Relaxed surfaces of HfPd5Bi2 (I4/mmm)

Miller indices refer to the conventional cell with roughly a = 4.0 Å, c = 20.0 Å. A slab's termination, or an adsorbate's site, needn't be the most stable one. Unless it was free, the lattice is the bulk crystal's, which may come from another functional.

A (001) slab (2 Bi, 1 Hf and 5 Pd atoms), relaxed in r2SCAN:
8
Lattice="3.9645 0 0 0 3.9645 0 0 0 22.8065" pbc="T T F"
Bi 0 0 7.513
Pd 1.982 0 9.433
Pd 0 1.982 9.433
Pd 0 0 11.403
Hf 1.982 1.982 11.403
Pd 1.982 0 13.373
Pd 0 1.982 13.373
Bi 0 0 15.294
